Relaxed point defects in La2SnO5 (Pnma)

Each is one defect in a periodic cell, named by the atoms that it adds and removes. Nearby atoms may have rearranged, and its site needn't be the most stable one. Unless it was free, the lattice is the bulk crystal's, which may come from another functional.

Ca in place of one La atom (CaLa23O60Sn12, charge -1), loosely relaxed in r2SCAN:
96
Lattice="-11.1846 0 0 0 0 -11.7968 0 -11.9189 0" pbc="T T T"
O -8.615 -10.926 -11.274
O -8.645 -6.952 -11.265
O -8.645 -2.98 -11.267
La -7.096 -8.962 -11.011
La -7.063 -4.967 -11.028
La -7.097 -0.973 -11.014
O -5.669 -10.926 -10.61
O -5.664 -6.949 -10.611
O -5.667 -2.985 -10.613
O -2.692 -10.926 -10.448
Sn -2.017 -8.956 -10.394
O -2.664 -6.957 -10.438
Sn -2.039 -4.966 -10.399
O -2.665 -2.976 -10.44
Sn -2.018 -0.978 -10.394
O -0.172 -8.962 -9.769
O -0.178 -4.966 -9.803
O -0.174 -0.972 -9.766
Ca -9.961 -10.923 -9.184
La -10.019 -6.997 -9.193
La -10.02 -2.935 -9.191
O -8.585 -8.956 -9.075
O -8.591 -4.966 -9.085
O -8.58 -0.981 -9.077
O -3.004 -8.944 -8.632
O -2.999 -4.966 -8.627
O -3.002 -0.99 -8.631
La -4.428 -10.927 -8.504
La -4.42 -6.963 -8.501
La -4.422 -2.971 -8.506
O -5.774 -8.937 -7.881
O -5.777 -4.967 -7.897
O -5.768 -0.998 -7.869
Sn -7.649 -8.953 -7.308
O -8.269 -6.952 -7.259
Sn -7.644 -4.967 -7.31
O -8.269 -2.981 -7.257
Sn -7.647 -0.98 -7.309
O -8.232 -10.926 -7.209
O -0.069 -6.948 -7.077
O -0.073 -2.986 -7.073
O -0.069 -10.927 -7.036
La -1.426 -8.973 -6.711
La -1.467 -4.972 -6.673
La -1.429 -0.956 -6.705
O -3.051 -10.925 -6.443
O -3.038 -6.959 -6.44
O -3.038 -2.979 -6.441
O -8.138 -8.924 -5.365
O -8.128 -4.969 -5.372
O -8.138 -1.008 -5.366
La -9.719 -10.927 -5.159
La -9.709 -6.952 -5.14
La -9.702 -2.98 -5.139
O -11.11 -8.923 -4.702
O -11.115 -4.964 -4.71
O -11.107 -1.012 -4.703
O -2.908 -8.944 -4.553
O -2.909 -0.991 -4.553
Sn -3.546 -10.927 -4.514
Sn -3.54 -6.959 -4.515
O -2.922 -4.966 -4.545
Sn -3.543 -2.974 -4.514
O -5.412 -10.927 -3.921
O -5.405 -6.964 -3.921
O -5.408 -2.978 -3.92
La -6.772 -8.946 -3.296
La -6.754 -4.977 -3.308
La -6.772 -0.992 -3.299
O -8.19 -10.928 -3.162
O -8.186 -6.95 -3.172
O -8.182 -2.992 -3.172
O -2.601 -10.926 -2.734
O -2.601 -6.958 -2.732
O -2.602 -2.975 -2.732
La -1.172 -8.944 -2.599
La -1.184 -4.967 -2.607
La -1.173 -0.988 -2.603
O -11.006 -10.928 -1.998
O -11.01 -6.946 -1.985
O -11.009 -2.988 -1.987
Sn -9.148 -10.925 -1.385
O -8.528 -8.93 -1.365
Sn -9.143 -6.95 -1.399
O -8.511 -4.968 -1.358
Sn -9.141 -2.984 -1.401
O -8.528 -1.002 -1.367
O -5.519 -8.942 -1.19
O -5.514 -4.967 -1.195
O -5.522 -0.99 -1.194
La -4.123 -10.928 -0.759
La -4.121 -6.963 -0.751
La -4.124 -2.967 -0.753
O -2.54 -8.94 -0.528
O -2.548 -4.966 -0.533
O -2.537 -0.995 -0.529

Ca in place of one La atom (CaLa23O60Sn12, charge +1), loosely relaxed in r2SCAN:
96
Lattice="-11.1846 0 0 0 0 -11.7968 0 -11.9189 0" pbc="T T T"
O -8.497 -10.911 -11.218
O -8.562 -6.95 -11.194
O -8.604 -2.982 -11.237
La -6.937 -8.96 -11.024
La -7.014 -4.955 -11.011
La -7.052 -0.981 -11.009
O -5.58 -10.935 -10.634
O -5.584 -6.939 -10.638
O -5.632 -2.98 -10.606
O -2.622 -6.949 -10.452
O -2.631 -10.927 -10.447
Sn -2.132 -8.948 -10.414
Sn -2.055 -4.939 -10.415
O -2.676 -2.973 -10.446
Sn -2.022 -1.002 -10.399
O -10.29 -9.081 -10.084
O -0.182 -4.93 -9.855
O -0.184 -1.021 -9.769
O -0.395 -8.894 -9.356
La -10.104 -6.832 -9.218
La -10.016 -2.944 -9.191
Ca -10.059 -11.15 -9.132
O -8.623 -4.959 -9.052
O -8.601 -1.007 -9.058
O -3.023 -8.934 -8.628
O -2.98 -4.958 -8.63
O -2.993 -0.996 -8.631
La -4.389 -10.956 -8.522
La -4.386 -6.924 -8.523
La -4.417 -2.97 -8.499
O -5.878 -8.942 -8.165
O -5.787 -4.998 -7.956
O -5.779 -0.957 -7.919
O -8.292 -10.756 -7.456
O -8.288 -7.151 -7.508
Sn -7.632 -4.968 -7.337
Sn -7.641 -0.962 -7.334
O -8.208 -2.977 -7.208
Sn -7.508 -8.956 -7.125
O -0.057 -2.992 -7.062
O -0.067 -10.972 -6.99
O -0.049 -6.887 -7.044
La -1.417 -8.963 -6.692
La -1.444 -0.984 -6.666
La -1.479 -4.953 -6.634
O -3.063 -10.911 -6.437
O -3.064 -6.964 -6.432
O -3.064 -2.979 -6.425
O -8.112 -5.117 -5.438
O -8.126 -0.861 -5.426
O -8.045 -8.927 -5.255
La -9.755 -10.936 -5.086
La -9.742 -6.947 -5.077
La -9.692 -2.975 -5.144
O -11.08 -8.922 -4.716
O -11.065 -4.951 -4.688
O -11.061 -1.027 -4.682
Sn -3.508 -10.923 -4.49
O -2.868 -8.94 -4.541
Sn -3.507 -6.958 -4.488
O -2.892 -4.965 -4.529
Sn -3.531 -2.973 -4.485
O -2.881 -0.989 -4.54
O -5.364 -10.91 -3.853
O -5.394 -2.974 -3.882
O -5.355 -6.969 -3.827
La -6.742 -4.977 -3.283
La -6.759 -0.979 -3.283
La -6.742 -8.94 -3.201
O -8.186 -2.99 -3.185
O -8.165 -10.923 -3.117
O -8.169 -6.943 -3.135
O -2.539 -10.927 -2.724
O -2.534 -6.956 -2.724
O -2.563 -2.97 -2.721
La -1.118 -8.943 -2.595
La -1.135 -4.953 -2.583
La -1.124 -0.999 -2.581
O -10.948 -10.918 -1.978
O -10.957 -6.952 -1.951
O -10.98 -2.986 -1.944
Sn -9.108 -2.982 -1.376
Sn -9.101 -10.917 -1.323
O -8.452 -8.925 -1.303
Sn -9.095 -6.954 -1.339
O -8.47 -4.965 -1.318
O -8.491 -1.003 -1.33
O -5.507 -4.959 -1.198
O -5.507 -0.989 -1.202
O -5.505 -8.947 -1.09
La -4.089 -10.971 -0.805
La -4.101 -6.914 -0.813
La -4.121 -2.967 -0.787
O -2.501 -8.94 -0.549
O -2.552 -4.961 -0.543
O -2.529 -0.994 -0.529

Ca in place of one La atom (CaLa23O60Sn12, charge +3), loosely relaxed in r2SCAN:
96
Lattice="-11.1846 0 0 0 0 -11.7968 0 -11.9189 0" pbc="T T T"
O -8.553 -10.922 -11.19
O -8.568 -6.96 -11.177
O -8.596 -2.98 -11.238
La -6.915 -8.951 -10.997
La -7.003 -4.953 -10.991
La -7.021 -1.003 -10.98
O -5.607 -10.931 -10.638
O -5.587 -6.955 -10.639
O -5.639 -2.977 -10.607
O -2.664 -10.932 -10.463
Sn -2.147 -8.958 -10.429
O -2.61 -6.954 -10.445
Sn -2.051 -4.939 -10.415
O -2.683 -2.972 -10.45
Sn -2.026 -0.999 -10.408
O -10.293 -9.044 -10.224
O -0.186 -4.927 -9.829
O -0.187 -1.006 -9.778
O -0.342 -9.001 -9.44
Ca -10.033 -11.142 -9.187
La -10.105 -6.811 -9.203
La -10.032 -2.935 -9.193
O -8.604 -1.009 -9.059
O -8.632 -4.953 -9.043
O -2.993 -8.941 -8.624
O -2.981 -4.957 -8.629
O -2.988 -0.994 -8.632
La -4.393 -10.958 -8.519
La -4.382 -6.926 -8.519
La -4.419 -2.965 -8.499
O -5.886 -8.937 -8.192
O -5.796 -4.999 -8
O -5.785 -0.949 -7.949
O -8.309 -10.74 -7.47
O -8.3 -7.144 -7.491
Sn -7.625 -4.963 -7.332
Sn -7.638 -0.945 -7.337
O -8.209 -2.968 -7.2
Sn -7.502 -8.949 -7.123
O -0.068 -6.909 -7.067
O -0.064 -2.983 -7.06
O -0.081 -10.961 -7.006
La -1.431 -8.965 -6.676
La -1.45 -0.992 -6.674
La -1.472 -4.949 -6.641
O -3.079 -10.91 -6.427
O -3.068 -6.971 -6.42
O -3.067 -2.981 -6.423
O -8.089 -5.107 -5.427
O -8.11 -0.849 -5.426
O -8.023 -8.933 -5.247
La -9.733 -10.92 -5.086
La -9.719 -6.951 -5.075
La -9.691 -2.968 -5.129
O -11.069 -8.919 -4.72
O -11.057 -4.963 -4.704
O -11.055 -1.004 -4.705
Sn -3.521 -10.926 -4.48
O -2.879 -8.941 -4.538
Sn -3.522 -6.957 -4.477
O -2.903 -4.965 -4.542
Sn -3.538 -2.972 -4.484
O -2.892 -0.99 -4.545
O -5.355 -10.912 -3.788
O -5.35 -6.966 -3.771
O -5.383 -2.981 -3.836
La -6.744 -4.978 -3.269
La -6.75 -0.982 -3.281
La -6.736 -8.941 -3.189
O -8.178 -2.981 -3.164
O -8.179 -10.926 -3.108
O -8.174 -6.952 -3.117
O -2.527 -10.927 -2.731
O -2.522 -6.948 -2.733
O -2.549 -2.976 -2.731
La -1.107 -8.941 -2.589
La -1.113 -4.957 -2.58
La -1.111 -0.995 -2.587
O -10.96 -10.917 -1.974
O -10.97 -2.983 -1.978
O -10.958 -6.956 -1.95
Sn -9.115 -2.984 -1.369
Sn -9.12 -10.916 -1.32
O -8.457 -8.936 -1.269
Sn -9.105 -6.959 -1.324
O -8.477 -4.972 -1.296
O -8.494 -0.99 -1.304
O -5.507 -4.959 -1.175
O -5.513 -0.995 -1.19
O -5.506 -8.943 -1.076
La -4.102 -10.974 -0.831
La -4.098 -6.916 -0.83
La -4.114 -2.965 -0.811
O -2.514 -8.94 -0.562
O -2.541 -4.962 -0.545
O -2.527 -0.999 -0.541

Ca in place of one La atom (CaLa23O60Sn12, atomic moments summing to 0.9 μB), loosely relaxed in r2SCAN:
96
Lattice="-11.1846 0 0 0 0 -11.7968 0 -11.9189 0" pbc="T T T"
O -8.637 -10.924 -11.264
O -8.656 -6.969 -11.251
O -8.658 -2.965 -11.255
La -7.081 -8.972 -11.023
La -7.066 -4.969 -11.018
La -7.087 -0.966 -11.026
O -5.671 -10.929 -10.605
O -5.675 -6.958 -10.608
O -5.677 -2.978 -10.611
O -2.684 -10.925 -10.451
Sn -2.024 -8.947 -10.4
O -2.659 -6.953 -10.445
Sn -2.038 -4.966 -10.405
O -2.661 -2.978 -10.445
Sn -2.024 -0.984 -10.4
O -0.18 -8.955 -9.768
O -0.179 -4.969 -9.798
O -0.181 -0.975 -9.77
Ca -10.074 -10.927 -9.258
La -10.036 -6.988 -9.193
La -10.039 -2.945 -9.198
O -8.605 -4.965 -9.069
O -8.597 -9.039 -9.018
O -8.598 -0.91 -9.032
O -2.994 -8.94 -8.632
O -2.988 -4.964 -8.629
O -2.995 -0.99 -8.632
La -4.405 -10.924 -8.51
La -4.407 -6.949 -8.512
La -4.408 -2.978 -8.515
O -5.749 -8.933 -7.881
O -5.774 -4.965 -7.905
O -5.747 -0.998 -7.881
Sn -7.604 -8.903 -7.291
O -8.255 -6.955 -7.261
Sn -7.637 -4.966 -7.313
O -8.253 -2.976 -7.257
Sn -7.606 -1.029 -7.309
O -8.168 -10.928 -7.185
O -0.059 -6.944 -7.085
O -0.061 -2.99 -7.085
O -0.035 -10.927 -7.046
La -1.43 -8.957 -6.706
La -1.47 -4.969 -6.671
La -1.432 -0.98 -6.705
O -3.023 -10.926 -6.448
O -3.035 -6.955 -6.442
O -3.034 -2.98 -6.445
O -8.136 -8.972 -5.378
O -8.137 -4.966 -5.383
O -8.131 -0.948 -5.391
La -9.793 -10.921 -5.095
La -9.732 -6.947 -5.128
La -9.737 -2.99 -5.131
O -11.106 -8.923 -4.704
O -11.103 -4.966 -4.711
O -11.106 -1.011 -4.707
O -2.907 -8.944 -4.555
O -2.923 -4.967 -4.55
O -2.908 -0.99 -4.558
Sn -3.538 -10.926 -4.517
Sn -3.541 -6.962 -4.513
Sn -3.544 -2.972 -4.517
O -5.407 -10.928 -3.93
O -5.411 -6.961 -3.927
O -5.412 -2.972 -3.928
La -6.755 -8.95 -3.277
La -6.754 -4.968 -3.298
La -6.754 -0.987 -3.279
O -8.187 -10.929 -3.165
O -8.189 -6.955 -3.176
O -8.192 -2.98 -3.181
O -2.601 -10.928 -2.731
O -2.609 -6.957 -2.727
O -2.612 -2.979 -2.73
La -1.18 -8.938 -2.602
La -1.19 -4.969 -2.606
La -1.184 -1.002 -2.605
O -10.995 -10.932 -2.033
O -11.006 -6.947 -1.991
O -11.005 -2.989 -1.997
Sn -9.147 -10.926 -1.386
O -8.524 -8.934 -1.361
Sn -9.142 -6.953 -1.395
Sn -9.142 -2.982 -1.397
O -8.522 -1 -1.363
O -8.516 -4.967 -1.347
O -5.523 -8.948 -1.183
O -5.525 -4.969 -1.189
O -5.527 -0.99 -1.186
La -4.123 -10.929 -0.762
La -4.13 -6.96 -0.753
La -4.132 -2.977 -0.757
O -2.54 -8.942 -0.531
O -2.55 -4.966 -0.536
O -2.542 -0.996 -0.531

Ca in place of one La atom (CaLa23O60Sn12, charge +2, atomic moments summing to 0.9 μB), loosely relaxed in r2SCAN:
96
Lattice="-11.1846 0 0 0 0 -11.7968 0 -11.9189 0" pbc="T T T"
O -8.651 -10.902 -11.158
O -8.564 -6.959 -11.175
O -8.593 -2.983 -11.23
La -6.891 -8.927 -11.014
La -7.014 -4.952 -11.002
La -7.028 -1.008 -10.98
O -5.628 -10.931 -10.631
O -5.574 -6.943 -10.634
O -5.653 -2.952 -10.594
O -2.666 -10.936 -10.461
O -10.285 -9.053 -10.416
Sn -2.144 -8.969 -10.443
O -2.547 -6.962 -10.436
Sn -2.029 -4.935 -10.416
O -2.671 -2.974 -10.446
Sn -2.016 -1.002 -10.407
O -0.154 -4.921 -9.854
O -0.174 -1.005 -9.785
O -0.268 -9.078 -9.564
La -10.086 -6.802 -9.202
La -10.023 -2.926 -9.185
Ca -10.054 -11.15 -9.11
O -8.599 -1.004 -9.054
O -8.631 -4.955 -9.033
O -2.949 -8.946 -8.622
O -2.96 -4.962 -8.634
O -2.98 -0.994 -8.634
La -4.384 -10.962 -8.517
La -4.357 -6.924 -8.519
La -4.391 -2.968 -8.495
O -5.851 -8.929 -8.152
O -5.779 -5.001 -7.971
O -5.774 -0.959 -7.941
O -8.29 -10.731 -7.498
O -8.288 -7.165 -7.535
Sn -7.614 -4.951 -7.327
Sn -7.627 -0.952 -7.334
O -8.197 -2.968 -7.189
Sn -7.488 -8.952 -7.113
O -0.059 -6.919 -7.102
O -0.058 -2.978 -7.061
O -0.076 -10.949 -7.014
La -1.454 -0.981 -6.661
La -1.448 -8.966 -6.638
La -1.469 -4.942 -6.633
O -3.086 -10.911 -6.427
O -3.069 -6.957 -6.423
O -3.063 -2.983 -6.425
O -8.088 -5.123 -5.428
O -8.099 -0.846 -5.424
O -8.033 -8.924 -5.25
La -9.744 -10.927 -5.108
La -9.736 -6.954 -5.078
La -9.702 -2.968 -5.138
O -11.073 -8.92 -4.713
O -11.059 -4.965 -4.697
O -11.058 -1.011 -4.696
Sn -3.523 -10.927 -4.478
O -2.884 -8.942 -4.526
Sn -3.515 -6.956 -4.475
O -2.896 -4.963 -4.532
Sn -3.539 -2.973 -4.484
O -2.895 -0.992 -4.539
O -5.403 -2.98 -3.879
O -5.368 -10.909 -3.807
O -5.35 -6.966 -3.776
La -6.748 -4.979 -3.26
La -6.753 -0.977 -3.269
La -6.746 -8.941 -3.189
O -8.195 -2.97 -3.164
O -8.189 -10.921 -3.119
O -8.186 -6.96 -3.118
O -2.551 -10.931 -2.716
O -2.534 -6.944 -2.718
O -2.569 -2.98 -2.718
La -1.132 -8.939 -2.588
La -1.128 -4.957 -2.577
La -1.134 -1 -2.585
O -10.981 -10.918 -1.975
O -10.964 -6.955 -1.94
O -10.987 -2.981 -1.926
Sn -9.116 -2.977 -1.361
Sn -9.137 -10.913 -1.338
O -8.455 -8.947 -1.256
Sn -9.109 -6.959 -1.321
O -8.482 -4.97 -1.302
O -8.505 -0.97 -1.277
O -5.517 -4.953 -1.171
O -5.52 -1.004 -1.179
O -5.513 -8.935 -1.085
La -4.115 -10.977 -0.818
La -4.1 -6.91 -0.82
La -4.112 -2.967 -0.79
O -2.535 -8.943 -0.568
O -2.552 -4.966 -0.535
O -2.538 -0.995 -0.533
